Relaxed structures from a DFT study of these cases:
- a single Ir adatom on bare β-Mo2N(001)
- a 2-atom Ir cluster on bare β-Mo2N(001)
- a 3-atom Ir cluster on bare β-Mo2N(001)
- a 4-atom Ir cluster on bare β-Mo2N(001)
- a 5-atom Ir cluster on bare β-Mo2N(001)
- a 6-atom Ir cluster on bare β-Mo2N(001)

They can include metastable forms and reference structures, such as a clean host or a free molecule. Learned potentials proposed many of the starting structures, and made any amorphous part.

A slab (Ir3Mo64N32), relaxed in PBEsol with the first 48 atoms held:
99
Lattice="12.0144 0 0 0 12.0144 0 0 0 24.9" pbc="T T F"
Mo 3.004 0 2
Mo 9.011 0 2
Mo 0 3.004 2
Mo 6.007 3.004 2
Mo 3.004 6.007 2
Mo 9.011 6.007 2
Mo 0 9.011 2
Mo 6.007 9.011 2
N 4.505 1.502 2.11
N 10.513 1.502 2.11
N 1.502 4.505 2.11
N 7.509 4.505 2.11
N 4.505 7.509 2.11
N 10.513 7.509 2.11
N 1.502 10.513 2.11
N 7.509 10.513 2.11
Mo 0 0 2.221
Mo 6.007 0 2.221
Mo 3.004 3.004 2.221
Mo 9.011 3.004 2.221
Mo 0 6.007 2.221
Mo 6.007 6.007 2.221
Mo 3.004 9.011 2.221
Mo 9.011 9.011 2.221
Mo 1.502 1.502 3.975
Mo 7.509 1.502 3.975
Mo 4.505 4.505 3.975
Mo 10.513 4.505 3.975
Mo 1.502 7.509 3.975
Mo 7.509 7.509 3.975
Mo 4.505 10.513 3.975
Mo 10.513 10.513 3.975
N 3.004 0 4.085
N 9.011 0 4.085
N 0 3.004 4.085
N 6.007 3.004 4.085
N 3.004 6.007 4.085
N 9.011 6.007 4.085
N 0 9.011 4.085
N 6.007 9.011 4.085
Mo 4.505 1.502 4.196
Mo 10.513 1.502 4.196
Mo 1.502 4.505 4.196
Mo 7.509 4.505 4.196
Mo 4.505 7.509 4.196
Mo 10.513 7.509 4.196
Mo 1.502 10.513 4.196
Mo 7.509 10.513 4.196
N 1.504 1.514 6.043
N 7.506 1.495 6.035
N 1.499 7.513 6.04
N 4.476 10.537 6.024
Mo 0.004 0.011 6.131
Mo 9.076 2.948 6.095
Mo 3.014 3.01 6.133
N 4.513 4.523 6.076
N 10.523 4.494 6.061
N 7.473 7.523 6.113
Mo 2.987 9.047 6.106
Mo 9.002 9.037 6.146
N 10.516 10.524 6.052
Mo 6.007 12.003 6.146
Mo 2.985 0.034 6.244
Mo 9.043 0.022 6.245
Mo 0.007 5.978 6.158
Mo 2.934 5.965 6.239
Mo 9.021 5.974 6.199
Mo 0.033 9.062 6.222
Mo 0.018 2.998 6.252
Mo 5.964 2.977 6.252
Mo 6.003 6.026 6.311
Mo 5.993 9.078 6.298
Mo 4.516 1.493 7.938
Mo 10.538 1.5 7.931
Mo 1.463 4.486 7.941
Mo 1.49 10.526 7.929
Mo 1.486 1.505 8.008
Mo 7.517 1.513 8.002
Mo 7.622 4.397 7.986
Mo 10.555 7.469 8.036
Mo 1.391 7.551 8.006
Mo 4.54 10.573 8.033
Mo 7.547 10.575 8.042
Mo 10.6 10.578 8.02
Mo 4.339 4.431 8.095
Mo 10.466 4.568 8.07
Mo 7.95 7.577 8.133
Mo 4.185 7.404 8.195
N 2.901 9.088 8.243
N 0.041 0.042 8.333
N 6.02 0.065 8.291
N 2.956 2.929 8.321
N 9.088 2.91 8.265
N 0.051 5.966 8.313
N 9.209 9.17 8.3
Ir 6.044 8.779 9.104
Ir 6.267 5.986 9.271
N 4.281 5.915 9.387
Ir 8.854 5.928 9.676

A slab (Ir3Mo64N32, net moment 0.2 μB), relaxed in r2SCAN+rVV10 with the first 48 atoms held:
99
Lattice="12.0144 0 0 0 12.0144 0 0 0 24.9" pbc="T T F"
Mo 3.004 0 2
Mo 9.011 0 2
Mo 0 3.004 2
Mo 6.007 3.004 2
Mo 3.004 6.007 2
Mo 9.011 6.007 2
Mo 0 9.011 2
Mo 6.007 9.011 2
N 4.505 1.502 2.11
N 10.513 1.502 2.11
N 1.502 4.505 2.11
N 7.509 4.505 2.11
N 4.505 7.509 2.11
N 10.513 7.509 2.11
N 1.502 10.513 2.11
N 7.509 10.513 2.11
Mo 0 0 2.221
Mo 6.007 0 2.221
Mo 3.004 3.004 2.221
Mo 9.011 3.004 2.221
Mo 0 6.007 2.221
Mo 6.007 6.007 2.221
Mo 3.004 9.011 2.221
Mo 9.011 9.011 2.221
Mo 1.502 1.502 3.975
Mo 7.509 1.502 3.975
Mo 4.505 4.505 3.975
Mo 10.513 4.505 3.975
Mo 1.502 7.509 3.975
Mo 7.509 7.509 3.975
Mo 4.505 10.513 3.975
Mo 10.513 10.513 3.975
N 3.004 0 4.085
N 9.011 0 4.085
N 0 3.004 4.085
N 6.007 3.004 4.085
N 3.004 6.007 4.085
N 9.011 6.007 4.085
N 0 9.011 4.085
N 6.007 9.011 4.085
Mo 4.505 1.502 4.196
Mo 10.513 1.502 4.196
Mo 1.502 4.505 4.196
Mo 7.509 4.505 4.196
Mo 4.505 7.509 4.196
Mo 10.513 7.509 4.196
Mo 1.502 10.513 4.196
Mo 7.509 10.513 4.196
N 1.51 1.506 6.077
Mo 8.995 2.996 6.122
N 4.483 4.521 6.061
N 10.51 4.527 6.071
N 1.494 7.514 6.069
N 7.501 7.522 6.064
Mo 2.991 9.017 6.136
N 4.509 10.525 6.06
N 10.545 10.493 6.053
Mo 0.048 11.982 6.103
Mo 5.971 0.072 6.217
N 7.512 1.518 6.237
Mo 3.003 2.985 6.192
Mo 0.056 3.07 6.244
Mo 0.01 6.003 6.178
Mo 5.947 6.04 6.163
Mo 9.079 6.079 6.242
Mo 9.038 8.99 6.159
Mo 9.024 11.974 6.217
Mo 2.997 6.048 6.292
Mo 5.913 8.929 6.254
Mo 0.002 9.019 6.293
Mo 2.971 11.973 6.279
Mo 5.973 3.019 6.359
Mo 10.657 1.409 8.021
Mo 1.491 4.472 8.024
Mo 7.512 4.726 7.991
Mo 4.472 7.532 7.964
Mo 7.486 7.46 8.039
Mo 10.484 7.511 7.959
Mo 1.517 7.564 8.046
Mo 7.454 10.352 7.955
Mo 1.486 10.522 7.954
Mo 4.434 10.463 8.04
Mo 10.341 10.573 8.036
Mo 4.482 1.475 8.09
Mo 1.406 1.631 8.106
N 9.043 3.495 8.12
Mo 4.528 4.454 8.071
Mo 10.755 4.644 8.097
Mo 7.68 0.856 8.249
N 2.999 3.001 8.341
N 0.015 11.913 8.267
N 5.869 6.1 8.366
N 0.119 6.151 8.389
N 2.973 9.016 8.382
N 8.991 8.956 8.358
N 5.914 11.795 8.39
Ir 6.365 2.808 9.162
Ir 8.942 2.446 9.715
Ir 11.602 2.888 9.738

A slab (Ir3Mo64N32), relaxed in RPBE with the first 48 atoms held:
99
Lattice="12.0144 0 0 0 12.0144 0 0 0 24.9" pbc="T T F"
Mo 3.004 0 2
Mo 9.011 0 2
Mo 0 3.004 2
Mo 6.007 3.004 2
Mo 3.004 6.007 2
Mo 9.011 6.007 2
Mo 0 9.011 2
Mo 6.007 9.011 2
N 4.505 1.502 2.11
N 10.513 1.502 2.11
N 1.502 4.505 2.11
N 7.509 4.505 2.11
N 4.505 7.509 2.11
N 10.513 7.509 2.11
N 1.502 10.513 2.11
N 7.509 10.513 2.11
Mo 0 0 2.221
Mo 6.007 0 2.221
Mo 3.004 3.004 2.221
Mo 9.011 3.004 2.221
Mo 0 6.007 2.221
Mo 6.007 6.007 2.221
Mo 3.004 9.011 2.221
Mo 9.011 9.011 2.221
Mo 1.502 1.502 3.975
Mo 7.509 1.502 3.975
Mo 4.505 4.505 3.975
Mo 10.513 4.505 3.975
Mo 1.502 7.509 3.975
Mo 7.509 7.509 3.975
Mo 4.505 10.513 3.975
Mo 10.513 10.513 3.975
N 3.004 0 4.085
N 9.011 0 4.085
N 0 3.004 4.085
N 6.007 3.004 4.085
N 3.004 6.007 4.085
N 9.011 6.007 4.085
N 0 9.011 4.085
N 6.007 9.011 4.085
Mo 4.505 1.502 4.196
Mo 10.513 1.502 4.196
Mo 1.502 4.505 4.196
Mo 7.509 4.505 4.196
Mo 4.505 7.509 4.196
Mo 10.513 7.509 4.196
Mo 1.502 10.513 4.196
Mo 7.509 10.513 4.196
N 1.507 1.506 6.125
N 4.496 4.503 6.117
N 10.506 4.511 6.125
N 1.497 7.516 6.111
N 7.499 7.513 6.107
N 4.507 10.526 6.11
N 10.537 10.49 6.1
Mo 0.004 6.01 6.23
Mo 5.958 6.032 6.227
Mo 2.989 9.022 6.2
Mo 9.02 8.994 6.221
Mo 0.037 11.999 6.192
Mo 5.985 0.055 6.297
N 7.516 1.512 6.299
Mo 3.006 2.982 6.268
Mo 0.039 3.052 6.299
Mo 2.999 6.046 6.331
Mo 9.061 6.06 6.297
Mo 5.944 8.964 6.301
Mo 12.013 9.015 6.34
Mo 2.978 11.981 6.324
Mo 9.025 11.973 6.259
Mo 5.999 3.026 6.448
Mo 9.002 2.996 6.363
Mo 10.493 7.51 8.044
Mo 1.493 10.516 8.046
Mo 1.487 4.476 8.116
Mo 7.474 4.723 8.127
Mo 4.467 7.542 8.051
Mo 7.485 7.493 8.105
Mo 1.527 7.558 8.113
Mo 7.458 10.377 8.061
Mo 4.451 10.479 8.115
Mo 10.379 10.56 8.107
Mo 10.655 1.42 8.177
Mo 4.494 1.487 8.193
Mo 1.412 1.609 8.186
Mo 4.523 4.477 8.151
Mo 10.746 4.613 8.175
Mo 7.723 0.913 8.336
N 2.999 3.006 8.448
N 9.028 3.546 8.413
N 0.021 11.908 8.395
N 0.106 6.141 8.47
N 5.874 6.125 8.478
N 2.981 9.025 8.49
N 9.002 8.968 8.462
N 5.938 11.823 8.507
Ir 6.354 2.807 9.367
Ir 11.677 2.885 9.902
Ir 8.961 2.409 9.965

A slab (Ir3Mo64N32, net moment 0.6 μB), relaxed in r2SCAN+rVV10 with the first 48 atoms held:
99
Lattice="12.0144 0 0 0 12.0144 0 0 0 24.9" pbc="T T F"
Mo 3.004 0 2
Mo 9.011 0 2
Mo 0 3.004 2
Mo 6.007 3.004 2
Mo 3.004 6.007 2
Mo 9.011 6.007 2
Mo 0 9.011 2
Mo 6.007 9.011 2
N 4.505 1.502 2.11
N 10.513 1.502 2.11
N 1.502 4.505 2.11
N 7.509 4.505 2.11
N 4.505 7.509 2.11
N 10.513 7.509 2.11
N 1.502 10.513 2.11
N 7.509 10.513 2.11
Mo 0 0 2.221
Mo 6.007 0 2.221
Mo 3.004 3.004 2.221
Mo 9.011 3.004 2.221
Mo 0 6.007 2.221
Mo 6.007 6.007 2.221
Mo 3.004 9.011 2.221
Mo 9.011 9.011 2.221
Mo 1.502 1.502 3.975
Mo 7.509 1.502 3.975
Mo 4.505 4.505 3.975
Mo 10.513 4.505 3.975
Mo 1.502 7.509 3.975
Mo 7.509 7.509 3.975
Mo 4.505 10.513 3.975
Mo 10.513 10.513 3.975
N 3.004 0 4.085
N 9.011 0 4.085
N 0 3.004 4.085
N 6.007 3.004 4.085
N 3.004 6.007 4.085
N 9.011 6.007 4.085
N 0 9.011 4.085
N 6.007 9.011 4.085
Mo 4.505 1.502 4.196
Mo 10.513 1.502 4.196
Mo 1.502 4.505 4.196
Mo 7.509 4.505 4.196
Mo 4.505 7.509 4.196
Mo 10.513 7.509 4.196
Mo 1.502 10.513 4.196
Mo 7.509 10.513 4.196
Mo 3.038 2.969 6.036
Mo 11.98 6.041 6.036
N 1.503 1.495 6.075
N 7.519 1.498 6.072
N 4.51 4.501 6.075
N 10.506 4.507 6.075
N 1.497 7.513 6.075
N 7.496 7.511 6.073
N 4.506 10.5 6.073
N 10.508 10.523 6.072
Mo 0.008 0.014 6.202
Mo 11.906 2.895 6.235
Mo 9.025 3.012 6.202
Mo 5.994 5.999 6.2
Mo 3.112 6.116 6.235
Mo 2.995 8.998 6.2
Mo 8.992 9.031 6.162
Mo 6.027 11.996 6.162
Mo 6.01 2.989 6.287
Mo 9.005 6.021 6.286
Mo 6.038 9.042 6.295
Mo 11.999 9.014 6.287
Mo 3.017 12.009 6.287
Mo 8.979 11.983 6.296
Mo 4.495 1.51 7.933
Mo 10.52 7.499 7.933
Mo 1.502 4.505 7.979
Mo 7.508 4.505 7.977
Mo 1.501 10.511 7.977
Mo 7.508 10.512 7.97
Mo 1.356 1.501 8.108
Mo 7.472 1.494 8.055
Mo 10.54 1.53 8.064
N 3.068 2.937 8.104
Mo 10.512 4.36 8.107
Mo 4.505 4.652 8.108
N 11.948 6.073 8.105
Mo 1.649 7.508 8.107
Mo 4.476 7.48 8.065
Mo 7.548 7.513 8.055
Mo 10.505 10.475 8.055
Mo 4.511 10.55 8.055
N 8.936 2.965 8.374
N 6.081 6.045 8.373
N 8.993 9.028 8.372
N 3.041 9.085 8.373
N 11.975 11.94 8.374
N 6.024 11.997 8.372
Ir 0.278 3.281 9.673
Ir 2.724 5.727 9.675
Ir 1.499 4.504 11.288

A slab (Ir3Mo64N32), relaxed in RPBE with the first 48 atoms held:
99
Lattice="12.0144 0 0 0 12.0144 0 0 0 24.9" pbc="T T F"
Mo 3.004 0 2
Mo 9.011 0 2
Mo 0 3.004 2
Mo 6.007 3.004 2
Mo 3.004 6.007 2
Mo 9.011 6.007 2
Mo 0 9.011 2
Mo 6.007 9.011 2
N 4.505 1.502 2.11
N 10.513 1.502 2.11
N 1.502 4.505 2.11
N 7.509 4.505 2.11
N 4.505 7.509 2.11
N 10.513 7.509 2.11
N 1.502 10.513 2.11
N 7.509 10.513 2.11
Mo 0 0 2.221
Mo 6.007 0 2.221
Mo 3.004 3.004 2.221
Mo 9.011 3.004 2.221
Mo 0 6.007 2.221
Mo 6.007 6.007 2.221
Mo 3.004 9.011 2.221
Mo 9.011 9.011 2.221
Mo 1.502 1.502 3.975
Mo 7.509 1.502 3.975
Mo 4.505 4.505 3.975
Mo 10.513 4.505 3.975
Mo 1.502 7.509 3.975
Mo 7.509 7.509 3.975
Mo 4.505 10.513 3.975
Mo 10.513 10.513 3.975
N 3.004 0 4.085
N 9.011 0 4.085
N 0 3.004 4.085
N 6.007 3.004 4.085
N 3.004 6.007 4.085
N 9.011 6.007 4.085
N 0 9.011 4.085
N 6.007 9.011 4.085
Mo 4.505 1.502 4.196
Mo 10.513 1.502 4.196
Mo 1.502 4.505 4.196
Mo 7.509 4.505 4.196
Mo 4.505 7.509 4.196
Mo 10.513 7.509 4.196
Mo 1.502 10.513 4.196
Mo 7.509 10.513 4.196
N 1.502 1.495 6.122
N 7.519 1.5 6.121
N 4.512 4.506 6.122
N 10.506 4.505 6.122
N 1.502 7.515 6.122
N 7.5 7.511 6.121
N 4.507 10.503 6.121
N 10.511 10.522 6.121
Mo 3.025 2.982 6.152
Mo 11.993 6.029 6.153
Mo 8.996 9.026 6.229
Mo 6.022 11.999 6.229
Mo 0.009 0.014 6.271
Mo 11.933 2.922 6.283
Mo 6.017 2.993 6.342
Mo 9.025 3.013 6.271
Mo 5.993 5.998 6.271
Mo 9.001 6.018 6.342
Mo 3.085 6.088 6.283
Mo 2.994 8.997 6.271
Mo 6.027 9.031 6.344
Mo 12.004 9.02 6.342
Mo 3.014 12.005 6.342
Mo 8.991 11.995 6.343
Mo 4.512 1.496 8.034
Mo 10.506 7.515 8.035
Mo 7.485 1.493 8.127
Mo 1.502 4.505 8.134
Mo 7.509 4.505 8.076
Mo 7.533 7.518 8.127
Mo 1.502 10.513 8.076
Mo 4.514 10.536 8.127
Mo 7.509 10.513 8.062
Mo 10.504 10.489 8.127
Mo 1.377 1.528 8.187
Mo 10.553 1.543 8.157
Mo 10.54 4.381 8.187
Mo 4.479 4.63 8.187
Mo 1.626 7.482 8.187
Mo 4.464 7.468 8.158
N 3.083 2.925 8.258
N 11.935 6.086 8.26
N 8.948 2.977 8.472
N 6.071 6.034 8.472
N 8.988 9.034 8.483
N 3.03 9.074 8.472
N 6.03 11.992 8.483
N 11.988 11.951 8.472
Ir 0.27 3.273 9.847
Ir 2.735 5.738 9.847
Ir 1.503 4.505 11.504

A slab (Ir4Mo64N32), relaxed in PBEsol with the first 48 atoms held:
100
Lattice="12.0144 0 0 0 12.0144 0 0 0 24.9" pbc="T T F"
Mo 3.004 0 2
Mo 9.011 0 2
Mo 0 3.004 2
Mo 6.007 3.004 2
Mo 3.004 6.007 2
Mo 9.011 6.007 2
Mo 0 9.011 2
Mo 6.007 9.011 2
N 4.505 1.502 2.11
N 10.513 1.502 2.11
N 1.502 4.505 2.11
N 7.509 4.505 2.11
N 4.505 7.509 2.11
N 10.513 7.509 2.11
N 1.502 10.513 2.11
N 7.509 10.513 2.11
Mo 0 0 2.221
Mo 6.007 0 2.221
Mo 3.004 3.004 2.221
Mo 9.011 3.004 2.221
Mo 0 6.007 2.221
Mo 6.007 6.007 2.221
Mo 3.004 9.011 2.221
Mo 9.011 9.011 2.221
Mo 1.502 1.502 3.975
Mo 7.509 1.502 3.975
Mo 4.505 4.505 3.975
Mo 10.513 4.505 3.975
Mo 1.502 7.509 3.975
Mo 7.509 7.509 3.975
Mo 4.505 10.513 3.975
Mo 10.513 10.513 3.975
N 3.004 0 4.085
N 9.011 0 4.085
N 0 3.004 4.085
N 6.007 3.004 4.085
N 3.004 6.007 4.085
N 9.011 6.007 4.085
N 0 9.011 4.085
N 6.007 9.011 4.085
Mo 4.505 1.502 4.196
Mo 10.513 1.502 4.196
Mo 1.502 4.505 4.196
Mo 7.509 4.505 4.196
Mo 4.505 7.509 4.196
Mo 10.513 7.509 4.196
Mo 1.502 10.513 4.196
Mo 7.509 10.513 4.196
N 1.535 1.508 6.046
N 7.493 1.516 6.042
N 4.515 4.506 6.043
N 1.525 7.48 6.04
N 7.521 7.506 6.044
N 4.524 10.491 6.04
Mo 5.995 0.021 6.133
Mo 12.012 0.015 6.148
Mo 8.956 3.046 6.11
N 10.516 4.498 6.059
Mo 6.009 6.002 6.117
Mo 3.043 8.944 6.141
Mo 3.076 0.036 6.206
Mo 8.965 0.002 6.207
Mo 0.067 3.049 6.215
Mo 2.998 3.023 6.152
Mo 6.003 3.018 6.238
Mo 0.002 5.995 6.163
Mo 3.042 5.995 6.244
Mo 8.977 5.979 6.238
Mo 5.969 8.948 6.225
Mo 9.034 8.986 6.162
N 10.543 10.513 6.152
Mo 0.018 8.967 6.319
Mo 4.506 1.501 7.944
Mo 7.496 4.524 7.937
Mo 4.54 7.479 7.942
Mo 1.459 4.475 8.03
Mo 4.548 4.521 8.01
Mo 1.478 7.499 8.043
Mo 7.448 7.457 8.01
Mo 1.753 10.497 7.973
Mo 4.511 10.489 8.003
Mo 7.424 10.54 8.039
Mo 7.501 1.444 8.065
Mo 1.669 1.672 8.06
Mo 10.602 4.423 8.066
Mo 10.508 7.443 8.056
N 0.513 12.01 8.092
Mo 10.254 1.562 8.16
N 8.897 3.107 8.242
Mo 10.023 10.488 8.179
N 5.923 0.017 8.275
N 3.132 3.112 8.337
N 0.009 5.985 8.289
N 5.997 5.986 8.336
N 3.129 8.883 8.311
N 8.832 8.865 8.307
Ir 11.927 9.294 9.186
Ir 11.938 2.659 9.578
Ir 8.939 0.054 9.727
Ir 11.572 11.922 9.741

A slab (Ir4Mo64N32), relaxed in PBEsol with the first 48 atoms held:
100
Lattice="12.0144 0 0 0 12.0144 0 0 0 24.9" pbc="T T F"
Mo 3.004 0 2
Mo 9.011 0 2
Mo 0 3.004 2
Mo 6.007 3.004 2
Mo 3.004 6.007 2
Mo 9.011 6.007 2
Mo 0 9.011 2
Mo 6.007 9.011 2
N 4.505 1.502 2.11
N 10.513 1.502 2.11
N 1.502 4.505 2.11
N 7.509 4.505 2.11
N 4.505 7.509 2.11
N 10.513 7.509 2.11
N 1.502 10.513 2.11
N 7.509 10.513 2.11
Mo 0 0 2.221
Mo 6.007 0 2.221
Mo 3.004 3.004 2.221
Mo 9.011 3.004 2.221
Mo 0 6.007 2.221
Mo 6.007 6.007 2.221
Mo 3.004 9.011 2.221
Mo 9.011 9.011 2.221
Mo 1.502 1.502 3.975
Mo 7.509 1.502 3.975
Mo 4.505 4.505 3.975
Mo 10.513 4.505 3.975
Mo 1.502 7.509 3.975
Mo 7.509 7.509 3.975
Mo 4.505 10.513 3.975
Mo 10.513 10.513 3.975
N 3.004 0 4.085
N 9.011 0 4.085
N 0 3.004 4.085
N 6.007 3.004 4.085
N 3.004 6.007 4.085
N 9.011 6.007 4.085
N 0 9.011 4.085
N 6.007 9.011 4.085
Mo 4.505 1.502 4.196
Mo 10.513 1.502 4.196
Mo 1.502 4.505 4.196
Mo 7.509 4.505 4.196
Mo 4.505 7.509 4.196
Mo 10.513 7.509 4.196
Mo 1.502 10.513 4.196
Mo 7.509 10.513 4.196
N 4.484 4.523 6.042
N 10.516 4.509 6.047
N 1.498 7.512 6.047
N 7.52 7.502 6.048
N 1.488 1.515 6.068
N 7.51 1.534 6.052
Mo 2.925 3.054 6.147
Mo 6.019 6.007 6.131
Mo 12.008 6.01 6.123
Mo 2.988 9.002 6.14
Mo 9.066 8.951 6.123
N 4.508 10.523 6.117
N 10.514 10.514 6.063
Mo 6.05 12.002 6.147
Mo 12.009 0.008 6.162
Mo 9.054 0.06 6.222
Mo 0.003 3.037 6.247
Mo 9.017 3.003 6.155
Mo 6.048 3.087 6.216
Mo 2.95 5.971 6.236
Mo 9.029 6.001 6.24
Mo 5.979 8.974 6.212
Mo 11.982 8.971 6.236
Mo 2.977 12.008 6.234
Mo 7.5 4.511 7.949
Mo 10.531 7.501 7.949
Mo 10.474 1.454 8.047
Mo 4.428 1.67 7.961
Mo 1.471 4.536 7.955
Mo 4.496 4.492 8.01
Mo 10.534 4.537 8.014
Mo 1.455 7.471 8.015
Mo 4.545 7.477 8.037
N 5.969 0.438 8.096
Mo 1.572 1.449 8.074
Mo 7.663 1.655 8.062
Mo 7.444 7.533 8.06
Mo 4.318 10.242 8.138
Mo 7.629 10.329 8.137
Mo 1.519 10.58 8.053
Mo 10.448 10.606 8.072
N 12.008 0.021 8.286
N 2.891 3.128 8.322
N 9.102 3.125 8.334
N 6.017 5.939 8.264
N 11.996 6.005 8.332
N 2.866 8.871 8.305
N 9.109 8.911 8.259
Ir 3.305 11.999 9.539
Ir 5.977 9.043 9.605
Ir 8.683 11.958 9.63
Ir 5.973 11.62 9.806

A slab (Ir4Mo64N32), relaxed in PBEsol with the first 48 atoms held:
100
Lattice="12.0144 0 0 0 12.0144 0 0 0 24.9" pbc="T T F"
Mo 3.004 0 2
Mo 9.011 0 2
Mo 0 3.004 2
Mo 6.007 3.004 2
Mo 3.004 6.007 2
Mo 9.011 6.007 2
Mo 0 9.011 2
Mo 6.007 9.011 2
N 4.505 1.502 2.11
N 10.513 1.502 2.11
N 1.502 4.505 2.11
N 7.509 4.505 2.11
N 4.505 7.509 2.11
N 10.513 7.509 2.11
N 1.502 10.513 2.11
N 7.509 10.513 2.11
Mo 0 0 2.221
Mo 6.007 0 2.221
Mo 3.004 3.004 2.221
Mo 9.011 3.004 2.221
Mo 0 6.007 2.221
Mo 6.007 6.007 2.221
Mo 3.004 9.011 2.221
Mo 9.011 9.011 2.221
Mo 1.502 1.502 3.975
Mo 7.509 1.502 3.975
Mo 4.505 4.505 3.975
Mo 10.513 4.505 3.975
Mo 1.502 7.509 3.975
Mo 7.509 7.509 3.975
Mo 4.505 10.513 3.975
Mo 10.513 10.513 3.975
N 3.004 0 4.085
N 9.011 0 4.085
N 0 3.004 4.085
N 6.007 3.004 4.085
N 3.004 6.007 4.085
N 9.011 6.007 4.085
N 0 9.011 4.085
N 6.007 9.011 4.085
Mo 4.505 1.502 4.196
Mo 10.513 1.502 4.196
Mo 1.502 4.505 4.196
Mo 7.509 4.505 4.196
Mo 4.505 7.509 4.196
Mo 10.513 7.509 4.196
Mo 1.502 10.513 4.196
Mo 7.509 10.513 4.196
Mo 8.994 2.99 5.906
N 4.507 4.508 6.047
N 10.516 10.514 6.048
N 1.509 1.497 6.074
N 7.482 1.474 6.055
N 10.493 4.486 6.093
Mo 0.023 6.03 6.11
Mo 5.994 6.051 6.138
N 1.506 7.513 6.051
N 7.505 7.516 6.073
Mo 3.01 9.015 6.142
N 4.5 10.507 6.052
Mo 0.045 12.001 6.14
Mo 6.008 0.001 6.175
Mo 5.947 2.944 6.242
Mo 0.002 2.998 6.224
Mo 2.999 2.986 6.158
Mo 9.004 6.008 6.223
Mo 3.057 6.05 6.244
Mo 8.994 9.006 6.157
Mo 0.044 9.064 6.244
Mo 8.95 11.952 6.242
Mo 5.994 9.01 6.263
Mo 3.003 12.001 6.263
N 8.838 2.819 7.864
Mo 4.503 1.489 7.964
Mo 10.525 1.515 8.03
Mo 4.54 4.488 8.019
Mo 7.526 4.518 8.034
Mo 4.506 7.505 7.958
Mo 1.57 7.577 8.021
Mo 1.5 10.511 7.958
Mo 4.492 10.499 8.021
Mo 7.497 10.51 7.963
Mo 10.497 10.548 8.019
Mo 7.42 1.413 8.062
Mo 1.388 1.566 8.089
Mo 1.504 4.434 8.053
Mo 10.77 4.765 8.084
Mo 7.575 7.395 8.088
Mo 10.443 7.513 8.053
N 0.165 6.172 8.245
N 3.065 2.963 8.282
N 5.954 6.025 8.298
N 3.036 9.041 8.335
N 8.971 9.073 8.281
N 0.022 11.957 8.299
N 5.932 11.939 8.378
Ir 11.869 3.2 9.661
Ir 9.245 3.251 9.738
Ir 9.21 5.87 9.664
Ir 10.527 4.517 11.357

A slab (Ir4Mo64N32), relaxed in PBEsol with the first 48 atoms held:
100
Lattice="12.0144 0 0 0 12.0144 0 0 0 24.9" pbc="T T F"
Mo 3.004 0 2
Mo 9.011 0 2
Mo 0 3.004 2
Mo 6.007 3.004 2
Mo 3.004 6.007 2
Mo 9.011 6.007 2
Mo 0 9.011 2
Mo 6.007 9.011 2
N 4.505 1.502 2.11
N 10.513 1.502 2.11
N 1.502 4.505 2.11
N 7.509 4.505 2.11
N 4.505 7.509 2.11
N 10.513 7.509 2.11
N 1.502 10.513 2.11
N 7.509 10.513 2.11
Mo 0 0 2.221
Mo 6.007 0 2.221
Mo 3.004 3.004 2.221
Mo 9.011 3.004 2.221
Mo 0 6.007 2.221
Mo 6.007 6.007 2.221
Mo 3.004 9.011 2.221
Mo 9.011 9.011 2.221
Mo 1.502 1.502 3.975
Mo 7.509 1.502 3.975
Mo 4.505 4.505 3.975
Mo 10.513 4.505 3.975
Mo 1.502 7.509 3.975
Mo 7.509 7.509 3.975
Mo 4.505 10.513 3.975
Mo 10.513 10.513 3.975
N 3.004 0 4.085
N 9.011 0 4.085
N 0 3.004 4.085
N 6.007 3.004 4.085
N 3.004 6.007 4.085
N 9.011 6.007 4.085
N 0 9.011 4.085
N 6.007 9.011 4.085
Mo 4.505 1.502 4.196
Mo 10.513 1.502 4.196
Mo 1.502 4.505 4.196
Mo 7.509 4.505 4.196
Mo 4.505 7.509 4.196
Mo 10.513 7.509 4.196
Mo 1.502 10.513 4.196
Mo 7.509 10.513 4.196
N 1.473 1.524 6.041
N 7.519 1.533 6.045
N 4.486 4.522 6.042
N 10.515 4.515 6.045
N 1.5 7.52 6.045
N 7.522 7.491 6.043
Mo 2.947 3.036 6.142
Mo 6.027 5.994 6.139
Mo 12.011 6.007 6.115
Mo 9.046 8.964 6.103
N 10.507 10.514 6.06
Mo 6.023 12.01 6.133
Mo 9.063 0.07 6.216
Mo 9.031 2.998 6.152
Mo 12.004 3.042 6.247
Mo 6.044 3.076 6.207
Mo 2.943 5.969 6.226
Mo 9.024 6.003 6.237
Mo 2.98 9.034 6.164
Mo 6.017 8.972 6.21
Mo 11.989 8.978 6.24
N 4.507 10.544 6.157
Mo 12.007 12.012 6.169
Mo 2.959 0.021 6.323
Mo 1.472 4.538 7.939
Mo 7.505 4.505 7.944
Mo 10.529 7.496 7.931
Mo 1.49 1.485 8.044
Mo 10.49 1.47 8.025
Mo 4.503 1.754 7.98
Mo 4.477 4.514 8.005
Mo 10.525 4.553 8.01
Mo 1.45 7.444 8.01
Mo 4.532 7.426 8.043
N 6.007 0.507 8.079
Mo 7.683 1.668 8.06
Mo 7.458 7.499 8.064
Mo 1.433 10.499 8.055
Mo 10.453 10.615 8.069
N 9.125 8.902 8.235
Mo 4.481 10.013 8.185
Mo 7.544 10.216 8.171
N 11.999 0.018 8.301
N 2.878 3.13 8.314
N 9.119 3.132 8.341
N 6.026 5.924 8.282
N 11.993 5.995 8.339
N 2.853 8.831 8.312
Ir 3.287 11.928 9.166
Ir 8.669 11.924 9.549
Ir 6.052 8.929 9.748
Ir 5.916 11.572 9.732
